Relaxed structures from a DFT study of the etch step *Si + *NH2 + HCl(g) → *Si-Cl + NH3(g) (HCl turning NH2 into NH3; once the site has reacted with 2 HCl) on bare β-Si3N4(0001)

They can include metastable forms, forms that only their symmetry keeps from distorting, and reference structures, such as a clean host or a free molecule. Many lattices were held, and may come from another functional. Learned potentials proposed many of the starting structures, and made any amorphous part.

A slab (2 Cl, 20 H, 60 N and 45 Si atoms), relaxed in r2SCAN+rVV10 with the first 60 atoms held:
127
Lattice="13.1581 0 0 -6.5791 11.3953 0 0 0 25" pbc="T T F"
H 10.907 0.976 6
H 6.859 1.361 6
H 1.971 1.461 6
H 4.328 4.775 6
H 0.28 5.159 6
H 8.55 5.26 6
H -2.251 8.573 6
H 6.859 8.958 6
H 1.971 9.058 6
H 4.546 1.866 6.36
H -0.657 2.727 6.36
H 9.269 3.005 6.359
H -2.033 5.664 6.36
H 5.922 6.525 6.36
H 2.689 6.803 6.359
H 4.546 9.463 6.36
H -0.657 10.323 6.36
H -3.89 10.602 6.359
N 8.772 0 7.197
Si 10.487 0.212 7.197
Si 7.731 1.379 7.197
Si 1.52 2.207 7.197
N -0.203 2.392 7.197
N 4.609 2.426 7.197
N 8.752 2.779 7.197
N 2.193 3.798 7.197
Si 3.908 4.011 7.197
Si 1.152 5.177 7.197
Si 8.099 6.006 7.197
N -1.97 6.225 7.197
N 6.376 6.191 7.197
N 2.173 6.577 7.197
N -4.386 7.597 7.197
Si -2.672 7.809 7.197
Si 7.731 8.975 7.197
Si 1.52 9.804 7.197
N -0.203 9.989 7.197
N 4.609 10.023 7.197
N -4.406 10.375 7.197
N 4.386 0 8.649
N 10.985 1.02 8.649
N 1.97 1.372 8.649
N 6.783 1.406 8.649
Si 5.059 1.591 8.649
Si -1.152 2.42 8.649
Si 9.251 3.586 8.649
N -2.193 3.799 8.649
N 4.406 4.818 8.649
N 0.203 5.205 8.649
N 8.549 5.171 8.649
Si -1.52 5.389 8.649
Si 5.427 6.218 8.649
Si 2.672 7.384 8.649
N 4.386 7.597 8.649
N -2.173 8.617 8.649
N 1.97 8.969 8.649
N 6.782 9.003 8.649
Si 5.059 9.188 8.649
Si -1.152 10.017 8.649
Si -3.908 11.183 8.649
Si 10.506 0.182 10.067
Si 7.753 1.391 10.067
Si 1.491 2.213 10.068
N -0.225 2.36 10.103
N 4.656 2.419 10.111
N 8.729 2.813 10.109
N 2.196 3.8 10.114
Si 3.92 3.989 10.07
Si 1.16 5.2 10.073
Si 8.076 6.023 10.066
N -1.922 6.219 10.105
N 6.349 6.162 10.106
N 2.152 6.618 10.104
N -4.377 7.616 10.123
Si -2.64 7.782 10.122
Si 7.745 9.005 10.076
Si 1.509 9.787 10.113
N -0.22 9.975 10.112
N 4.64 10.006 10.109
N -4.411 10.421 10.115
N 2.2 11.381 10.128
N 10.92 1.047 11.517
N 2.024 1.445 11.539
N 4.325 4.816 11.541
N 0.219 5.098 11.529
N 8.602 5.248 11.519
N 6.803 8.941 11.545
Si -1.236 10.021 11.51
N 4.383 0.02 11.625
N 6.816 1.297 11.553
Si 5.087 1.612 11.63
Si -1.171 2.428 11.614
Si 9.253 3.64 11.617
N 10.961 3.797 11.553
Si -1.524 5.386 11.636
Si 5.412 6.194 11.635
Si 2.675 7.37 11.63
N 4.384 7.587 11.582
N -2.19 8.609 11.613
N 1.946 8.987 11.609
Si 5.073 9.166 11.625
Si -3.936 11.213 11.641
Si 8.001 1.519 12.749
Si 10.474 0.037 12.783
Si 1.314 2.329 12.798
Si 3.857 3.771 12.794
Si 1.344 5.211 12.786
Si 7.919 6.173 12.767
Si -5.192 9.043 12.787
N -0.268 2.361 13.033
N 4.662 2.404 13.046
N 8.761 2.888 13.035
N 6.337 6.148 13.027
N -1.921 6.187 13.016
N 2.238 6.514 13.001
N 4.548 9.987 13.004
N -0.171 10.06 13.021
N -4.443 10.44 13.03
Si -2.612 7.65 13.068
Si 1.649 9.826 13.068
N 8.798 0.076 13.22
N 8.761 7.59 13.217
N 2.181 3.756 13.264
H -0.463 10.898 13.533
H -0.552 9.317 13.643
Cl -2.121 8.665 14.825
Cl 1.901 8.919 14.844

A slab (3 Cl, 21 H, 60 N and 45 Si atoms), relaxed in r2SCAN+rVV10 with the first 60 atoms held:
129
Lattice="13.1581 0 0 -6.5791 11.3953 0 0 0 25" pbc="T T F"
H 10.907 0.976 6
H 6.859 1.361 6
H 1.971 1.461 6
H 4.328 4.775 6
H 0.28 5.159 6
H 8.55 5.26 6
H -2.251 8.573 6
H 6.859 8.958 6
H 1.971 9.058 6
H 4.546 1.866 6.36
H -0.657 2.727 6.36
H 9.269 3.005 6.359
H -2.033 5.664 6.36
H 5.922 6.525 6.36
H 2.689 6.803 6.359
H 4.546 9.463 6.36
H -0.657 10.323 6.36
H -3.89 10.602 6.359
N 8.772 0 7.197
Si 10.487 0.212 7.197
Si 7.731 1.379 7.197
Si 1.52 2.207 7.197
N -0.203 2.392 7.197
N 4.609 2.426 7.197
N 8.752 2.779 7.197
N 2.193 3.798 7.197
Si 3.908 4.011 7.197
Si 1.152 5.177 7.197
Si 8.099 6.006 7.197
N -1.97 6.225 7.197
N 6.376 6.191 7.197
N 2.173 6.577 7.197
N -4.386 7.597 7.197
Si -2.672 7.809 7.197
Si 7.731 8.975 7.197
Si 1.52 9.804 7.197
N -0.203 9.989 7.197
N 4.609 10.023 7.197
N -4.406 10.375 7.197
N 4.386 0 8.649
N 10.985 1.02 8.649
N 1.97 1.372 8.649
N 6.783 1.406 8.649
Si 5.059 1.591 8.649
Si -1.152 2.42 8.649
Si 9.251 3.586 8.649
N -2.193 3.799 8.649
N 4.406 4.818 8.649
N 0.203 5.205 8.649
N 8.549 5.171 8.649
Si -1.52 5.389 8.649
Si 5.427 6.218 8.649
Si 2.672 7.384 8.649
N 4.386 7.597 8.649
N -2.173 8.617 8.649
N 1.97 8.969 8.649
N 6.782 9.003 8.649
Si 5.059 9.188 8.649
Si -1.152 10.017 8.649
Si -3.908 11.183 8.649
Si 10.51 0.194 10.049
Si 7.722 1.405 10.129
Si 1.517 2.224 10.061
N -0.18 2.423 10.06
N 4.632 2.425 10.092
N 8.743 2.797 10.089
N 2.209 3.809 10.133
Si 3.929 4.002 10.075
Si 1.161 5.195 10.07
Si 8.057 5.96 10.103
N -1.951 6.224 10.095
N 6.335 6.167 10.126
N 2.163 6.606 10.094
Si -2.682 7.778 10.116
Si 7.711 9 10.096
N -0.224 9.967 10.134
N 4.619 10.015 10.071
N -4.423 10.403 10.112
N 8.775 -0.001 10.197
N 8.734 7.579 10.173
Si 1.52 9.782 10.161
N 11.051 1.094 11.376
N 1.984 1.429 11.533
N -2.146 3.822 11.529
N 4.318 4.863 11.535
N 0.207 5.141 11.513
Si -1.304 10.003 11.488
N 4.352 0.019 11.593
N 6.765 1.439 11.612
Si 5.028 1.624 11.617
Si -1.098 2.466 11.555
Si 9.354 3.51 11.577
N 8.55 5.097 11.593
Si -1.525 5.415 11.621
Si 2.659 7.346 11.611
N -2.254 8.597 11.603
N 1.975 8.963 11.644
N 6.739 9.022 11.583
Si 4.998 9.276 11.604
Si -3.96 11.209 11.637
Si 5.396 6.241 11.654
N 4.372 7.657 11.651
Si 10.07 0.652 12.667
Si 1.317 2.336 12.804
N 9.163 2.302 12.817
Si 3.783 3.838 12.782
Si 1.291 5.225 12.8
Si 7.9 6.141 12.781
Si -5.213 9.041 12.795
N 4.202 10.299 12.801
N -0.267 2.403 13.016
N 4.451 2.403 12.976
N -1.931 6.195 13.012
N 6.319 6.166 13.046
N 2.254 6.481 12.984
N -4.429 10.42 13.036
Si 7.715 1.446 13.063
Si -2.648 7.647 13.076
Si 2.594 9.766 13.075
N -0.406 9.932 13.065
N 8.728 7.57 13.193
H 0.372 10.598 13.154
N 2.002 11.357 13.237
N 2.124 3.787 13.283
H -0.017 9.004 13.26
H -1.077 10.119 13.821
Cl 6.726 1.786 14.794
Cl 2.182 8.816 14.825
Cl -2.247 8.585 14.896

A slab (3 Cl, 21 H, 60 N and 45 Si atoms), relaxed in r2SCAN+rVV10 with the first 60 atoms held:
129
Lattice="13.1581 0 0 -6.5791 11.3953 0 0 0 25" pbc="T T F"
H 10.907 0.976 6
H 6.859 1.361 6
H 1.971 1.461 6
H 4.328 4.775 6
H 0.28 5.159 6
H 8.55 5.26 6
H -2.251 8.573 6
H 6.859 8.958 6
H 1.971 9.058 6
H 4.546 1.866 6.36
H -0.657 2.727 6.36
H 9.269 3.005 6.359
H -2.033 5.664 6.36
H 5.922 6.525 6.36
H 2.689 6.803 6.359
H 4.546 9.463 6.36
H -0.657 10.323 6.36
H -3.89 10.602 6.359
N 8.772 0 7.197
Si 10.487 0.212 7.197
Si 7.731 1.379 7.197
Si 1.52 2.207 7.197
N -0.203 2.392 7.197
N 4.609 2.426 7.197
N 8.752 2.779 7.197
N 2.193 3.798 7.197
Si 3.908 4.011 7.197
Si 1.152 5.177 7.197
Si 8.099 6.006 7.197
N -1.97 6.225 7.197
N 6.376 6.191 7.197
N 2.173 6.577 7.197
N -4.386 7.597 7.197
Si -2.672 7.809 7.197
Si 7.731 8.975 7.197
Si 1.52 9.804 7.197
N -0.203 9.989 7.197
N 4.609 10.023 7.197
N -4.406 10.375 7.197
N 4.386 0 8.649
N 10.985 1.02 8.649
N 1.97 1.372 8.649
N 6.783 1.406 8.649
Si 5.059 1.591 8.649
Si -1.152 2.42 8.649
Si 9.251 3.586 8.649
N -2.193 3.799 8.649
N 4.406 4.818 8.649
N 0.203 5.205 8.649
N 8.549 5.171 8.649
Si -1.52 5.389 8.649
Si 5.427 6.218 8.649
Si 2.672 7.384 8.649
N 4.386 7.597 8.649
N -2.173 8.617 8.649
N 1.97 8.969 8.649
N 6.782 9.003 8.649
Si 5.059 9.188 8.649
Si -1.152 10.017 8.649
Si -3.908 11.183 8.649
Si 10.501 0.185 10.064
Si 7.747 1.396 10.088
Si 1.491 2.212 10.068
N -0.223 2.364 10.102
N 4.647 2.418 10.109
N 8.731 2.813 10.108
N 2.194 3.799 10.114
Si 3.917 3.99 10.067
Si 1.159 5.201 10.072
Si 8.078 6.02 10.066
N -1.923 6.221 10.104
N 6.35 6.162 10.106
N 2.155 6.616 10.104
N -4.38 7.616 10.123
Si -2.644 7.782 10.12
Si 7.742 9.005 10.077
Si 1.511 9.79 10.111
N -0.221 9.974 10.11
N 4.637 10.007 10.107
N -4.412 10.421 10.116
N 2.195 11.383 10.132
N 10.924 1.052 11.507
N 2.022 1.444 11.541
N 4.323 4.821 11.536
N 0.217 5.105 11.527
N 8.61 5.245 11.516
N 6.799 8.942 11.546
Si -1.236 10.017 11.506
N 4.381 0.015 11.632
N 6.804 1.313 11.571
Si 5.08 1.609 11.621
Si -1.172 2.43 11.611
Si 9.256 3.626 11.62
N -2.193 3.8 11.551
Si -1.527 5.388 11.634
Si 5.416 6.196 11.633
Si 2.678 7.369 11.628
N 4.386 7.588 11.586
N -2.198 8.61 11.61
N 1.954 8.984 11.601
Si 5.066 9.172 11.625
Si -3.939 11.209 11.643
Si 10.454 0.048 12.765
Si 1.308 2.332 12.795
Si 3.838 3.785 12.782
Si 1.333 5.221 12.786
Si 7.923 6.161 12.764
Si -5.195 9.038 12.786
Si 7.916 1.544 12.854
N -0.272 2.364 13.035
N 4.633 2.411 13.035
N 8.749 2.897 13.03
N 6.34 6.136 13.027
N -1.912 6.194 13.017
N 2.236 6.518 13.004
N -0.159 10.02 13.004
N 4.531 9.997 12.997
N -4.445 10.435 13.033
Si -2.616 7.651 13.063
Si 1.666 9.835 13.053
N 8.793 0.086 13.215
N 8.758 7.584 13.217
N 2.169 3.764 13.264
H -0.511 9.242 13.594
H -0.468 10.826 13.554
Cl -2.125 8.673 14.823
Cl 1.898 8.933 14.849
Cl 6.519 1.474 14.864
H 7.501 0.988 15.557

A slab (3 Cl, 18 H, 59 N and 45 Si atoms), relaxed in r2SCAN+rVV10 with the first 60 atoms held:
125
Lattice="13.1581 0 0 -6.5791 11.3953 0 0 0 25" pbc="T T F"
H 10.907 0.976 6
H 6.859 1.361 6
H 1.971 1.461 6
H 4.328 4.775 6
H 0.28 5.159 6
H 8.55 5.26 6
H -2.251 8.573 6
H 6.859 8.958 6
H 1.971 9.058 6
H 4.546 1.866 6.36
H -0.657 2.727 6.36
H 9.269 3.005 6.359
H -2.033 5.664 6.36
H 5.922 6.525 6.36
H 2.689 6.803 6.359
H 4.546 9.463 6.36
H -0.657 10.323 6.36
H -3.89 10.602 6.359
N 8.772 0 7.197
Si 10.487 0.212 7.197
Si 7.731 1.379 7.197
Si 1.52 2.207 7.197
N -0.203 2.392 7.197
N 4.609 2.426 7.197
N 8.752 2.779 7.197
N 2.193 3.798 7.197
Si 3.908 4.011 7.197
Si 1.152 5.177 7.197
Si 8.099 6.006 7.197
N -1.97 6.225 7.197
N 6.376 6.191 7.197
N 2.173 6.577 7.197
N -4.386 7.597 7.197
Si -2.672 7.809 7.197
Si 7.731 8.975 7.197
Si 1.52 9.804 7.197
N -0.203 9.989 7.197
N 4.609 10.023 7.197
N -4.406 10.375 7.197
N 4.386 0 8.649
N 10.985 1.02 8.649
N 1.97 1.372 8.649
N 6.783 1.406 8.649
Si 5.059 1.591 8.649
Si -1.152 2.42 8.649
Si 9.251 3.586 8.649
N -2.193 3.799 8.649
N 4.406 4.818 8.649
N 0.203 5.205 8.649
N 8.549 5.171 8.649
Si -1.52 5.389 8.649
Si 5.427 6.218 8.649
Si 2.672 7.384 8.649
N 4.386 7.597 8.649
N -2.173 8.617 8.649
N 1.97 8.969 8.649
N 6.782 9.003 8.649
Si 5.059 9.188 8.649
Si -1.152 10.017 8.649
Si -3.908 11.183 8.649
Si 10.479 0.192 10.064
Si 7.728 1.4 10.111
Si 1.48 2.194 10.079
N -0.247 2.348 10.123
N 4.622 2.409 10.1
N 8.738 2.811 10.096
N 2.176 3.793 10.132
Si 3.91 3.983 10.069
Si 1.167 5.21 10.071
Si 8.08 6.023 10.067
N -1.944 6.206 10.103
N 6.356 6.168 10.106
N 2.16 6.613 10.103
N -4.36 7.612 10.147
Si -2.62 7.802 10.128
Si 7.751 9.005 10.076
Si 1.501 9.794 10.086
N -0.215 9.989 10.081
N 4.64 10.022 10.102
N -4.39 10.407 10.116
N 2.179 11.391 10.104
N 2.017 1.408 11.541
N 4.317 4.84 11.522
N 0.2 5.142 11.533
N 8.606 5.224 11.537
N 6.802 8.929 11.535
N 10.84 1.036 11.551
N 6.786 1.43 11.589
Si 5.049 1.607 11.632
Si 9.241 3.597 11.576
N 10.949 3.779 11.642
Si -1.526 5.363 11.587
Si 5.392 6.218 11.621
Si 2.656 7.414 11.633
N 4.373 7.61 11.57
N -2.112 8.604 11.626
N 1.894 8.984 11.57
Si 5.066 9.188 11.629
Si -1.044 10.038 11.629
Si -3.881 11.185 11.646
Si -1.185 2.357 11.65
N -2.145 11.376 11.659
Si 3.715 11.308 12.729
Si 1.332 2.322 12.799
Si 3.803 3.827 12.781
Si 1.328 5.239 12.8
Si 7.903 6.17 12.767
Si -5.216 9.033 12.787
Si 1.125 9.853 12.879
N -0.252 2.344 13.037
N 4.488 2.405 12.988
N 8.644 2.848 12.977
N 6.323 6.16 13.013
N -1.897 6.263 12.973
N 2.251 6.52 12.994
N 4.622 10.017 13.006
N -4.41 10.396 13.02
Si 7.719 1.428 13.063
Si -2.63 7.781 13.086
N 2.068 11.366 13.096
N 8.763 7.577 13.217
N 2.134 3.784 13.266
Cl -2.075 8.834 14.719
Cl 1.225 8.915 14.666
Cl 6.628 1.317 14.769

A slab (3 Cl, 18 H, 59 N and 45 Si atoms), relaxed in r2SCAN+rVV10 with the first 60 atoms held:
125
Lattice="13.1581 0 0 -6.5791 11.3953 0 0 0 25" pbc="T T F"
H 10.907 0.976 6
H 6.859 1.361 6
H 1.971 1.461 6
H 4.328 4.775 6
H 0.28 5.159 6
H 8.55 5.26 6
H -2.251 8.573 6
H 6.859 8.958 6
H 1.971 9.058 6
H 4.546 1.866 6.36
H -0.657 2.727 6.36
H 9.268 3.005 6.359
H -2.033 5.664 6.36
H 5.922 6.525 6.36
H 2.69 6.803 6.359
H 4.546 9.463 6.36
H -0.657 10.323 6.36
H -3.89 10.602 6.359
N 8.772 0 7.197
Si 10.487 0.212 7.197
Si 7.731 1.378 7.197
Si 1.52 2.207 7.197
N -0.203 2.392 7.197
N 4.609 2.426 7.197
N 8.752 2.779 7.197
N 2.193 3.798 7.197
Si 3.908 4.011 7.197
Si 1.152 5.177 7.197
Si 8.099 6.006 7.197
N -1.97 6.225 7.197
N 6.376 6.19 7.197
N 2.173 6.577 7.197
N -4.386 7.597 7.197
Si -2.672 7.809 7.197
Si 7.731 8.975 7.197
Si 1.52 9.804 7.197
N -0.203 9.989 7.197
N 4.609 10.023 7.197
N -4.406 10.375 7.197
N 4.386 0 8.649
N 10.985 1.02 8.649
N 1.97 1.372 8.649
N 6.782 1.406 8.649
Si 5.059 1.591 8.649
Si -1.152 2.42 8.649
Si 9.251 3.586 8.649
N -2.193 3.798 8.649
N 4.406 4.818 8.649
N 0.203 5.205 8.649
N 8.549 5.171 8.649
Si -1.52 5.39 8.649
Si 5.427 6.218 8.649
Si 2.672 7.384 8.649
N 4.386 7.597 8.649
N -2.173 8.617 8.649
N 1.97 8.969 8.649
N 6.782 9.003 8.649
Si 5.059 9.188 8.649
Si -1.152 10.017 8.649
Si -3.908 11.183 8.649
Si 10.496 0.179 10.05
Si 7.746 1.394 10.078
Si 1.507 2.22 10.063
N -0.203 2.404 10.084
N 4.659 2.418 10.11
N 8.738 2.807 10.104
N 2.206 3.801 10.113
Si 3.93 3.983 10.071
Si 1.155 5.185 10.071
Si 8.074 6.018 10.07
N -1.931 6.227 10.1
N 6.345 6.156 10.111
N 2.146 6.604 10.093
N -4.396 7.618 10.132
Si -2.651 7.793 10.136
Si 7.733 9.011 10.082
N -0.222 9.956 10.136
N 4.633 10.005 10.096
N -4.431 10.423 10.111
Si 1.511 9.776 10.154
N 2.202 11.382 10.159
N 11.013 1.073 11.443
N 1.995 1.442 11.537
N -2.202 3.814 11.547
N 4.32 4.805 11.547
N 0.205 5.079 11.524
N 8.591 5.231 11.523
Si -1.262 10.021 11.542
N 4.352 0.025 11.572
N 6.814 1.314 11.556
Si 5.081 1.597 11.636
Si -1.141 2.487 11.576
Si 9.247 3.625 11.614
Si -1.539 5.407 11.633
Si 5.422 6.162 11.645
Si 2.671 7.323 11.605
N 4.388 7.557 11.596
N -2.227 8.614 11.629
N 2.054 8.977 11.62
N 6.768 8.982 11.566
Si 5.043 9.129 11.56
Si -3.948 11.214 11.634
Si 10.554 0.266 12.796
Si 7.979 1.457 12.783
Si 1.288 2.304 12.806
Si 3.825 3.758 12.792
Si 1.315 5.198 12.792
Si 7.92 6.167 12.77
Si -5.187 9.042 12.79
N 4.303 10.024 12.875
N -0.305 2.304 13.039
N 4.621 2.39 13.04
N 8.79 2.82 13.013
N 6.338 6.128 13.039
N -1.925 6.193 13.017
N 2.251 6.473 12.981
N -4.476 10.46 13.027
Si -2.6 7.666 13.124
Si 2.508 9.749 13.104
N 8.748 7.587 13.193
N 8.924 0.114 13.283
N 2.142 3.735 13.267
Cl -0.202 10.139 13.323
Cl -2.275 8.565 14.936
Cl 2.275 8.851 14.888

A slab (3 Cl, 18 H, 59 N and 45 Si atoms), relaxed in r2SCAN+rVV10 with the first 60 atoms held:
125
Lattice="13.1581 0 0 -6.5791 11.3953 0 0 0 25" pbc="T T F"
H 10.907 0.976 6
H 6.859 1.361 6
H 1.971 1.461 6
H 4.328 4.775 6
H 0.28 5.159 6
H 8.55 5.26 6
H -2.251 8.573 6
H 6.859 8.958 6
H 1.971 9.058 6
H 4.546 1.866 6.36
H -0.657 2.727 6.36
H 9.269 3.005 6.359
H -2.033 5.664 6.36
H 5.922 6.525 6.36
H 2.689 6.803 6.359
H 4.546 9.463 6.36
H -0.657 10.323 6.36
H -3.89 10.602 6.359
N 8.772 0 7.197
Si 10.487 0.212 7.197
Si 7.731 1.379 7.197
Si 1.52 2.207 7.197
N -0.203 2.392 7.197
N 4.609 2.426 7.197
N 8.752 2.779 7.197
N 2.193 3.798 7.197
Si 3.908 4.011 7.197
Si 1.152 5.177 7.197
Si 8.099 6.006 7.197
N -1.97 6.225 7.197
N 6.376 6.191 7.197
N 2.173 6.577 7.197
N -4.386 7.597 7.197
Si -2.672 7.809 7.197
Si 7.731 8.975 7.197
Si 1.52 9.804 7.197
N -0.203 9.989 7.197
N 4.609 10.023 7.197
N -4.406 10.375 7.197
N 4.386 0 8.649
N 10.985 1.02 8.649
N 1.97 1.372 8.649
N 6.783 1.406 8.649
Si 5.059 1.591 8.649
Si -1.152 2.42 8.649
Si 9.251 3.586 8.649
N -2.193 3.799 8.649
N 4.406 4.818 8.649
N 0.203 5.205 8.649
N 8.549 5.171 8.649
Si -1.52 5.389 8.649
Si 5.427 6.218 8.649
Si 2.672 7.384 8.649
N 4.386 7.597 8.649
N -2.173 8.617 8.649
N 1.97 8.969 8.649
N 6.782 9.003 8.649
Si 5.059 9.188 8.649
Si -1.152 10.017 8.649
Si -3.908 11.183 8.649
Si 10.512 0.195 10.055
Si 7.719 1.41 10.135
Si 1.511 2.228 10.063
N -0.189 2.415 10.069
N 4.614 2.416 10.091
N 8.74 2.801 10.089
N 2.208 3.813 10.141
Si 3.93 4.009 10.082
Si 1.157 5.198 10.076
Si 8.058 5.953 10.111
N -1.955 6.211 10.095
N 6.34 6.172 10.119
N 2.166 6.599 10.088
Si -2.683 7.752 10.092
Si 7.701 9.005 10.111
N -0.214 10.002 10.12
N 4.614 10.013 10.072
N -4.412 10.406 10.125
N 8.773 0.001 10.199
N 8.735 7.582 10.191
Si 1.538 9.779 10.169
Si -1.397 10.03 11.333
N 11.037 1.075 11.399
N 1.988 1.438 11.534
N 4.35 4.866 11.541
N 0.199 5.15 11.518
N -2.217 8.606 11.549
N 4.355 0.025 11.648
N 6.746 1.452 11.598
Si 5.034 1.657 11.627
Si -1.112 2.446 11.574
Si 9.342 3.492 11.596
N -2.154 3.811 11.556
N 8.568 5.104 11.599
Si -1.537 5.409 11.638
Si 2.657 7.34 11.608
N 4.368 7.656 11.638
N 1.921 8.93 11.637
N 6.731 9.038 11.598
Si 4.967 9.28 11.622
Si 5.416 6.261 11.653
Si -3.997 11.219 11.666
Si 10.002 0.608 12.659
Si 1.318 2.337 12.816
N 9.119 2.267 12.808
Si 3.77 3.861 12.789
Si 1.282 5.229 12.809
Si 7.979 6.19 12.789
Si -5.218 9.052 12.821
N 4.105 10.268 12.797
N -0.265 2.393 13.024
N 4.426 2.417 12.974
N -1.947 6.225 13.005
N 6.39 6.26 13.016
N 2.295 6.447 12.975
Si 7.661 1.406 13.08
Si -2.552 7.729 13.072
Si 2.463 9.743 13.097
N -4.47 10.452 13.06
N -4.348 7.628 13.237
N 1.92 11.332 13.226
N 2.114 3.79 13.289
Cl -1.782 8.988 14.491
Cl 6.697 1.837 14.798
Cl 2.088 8.779 14.831
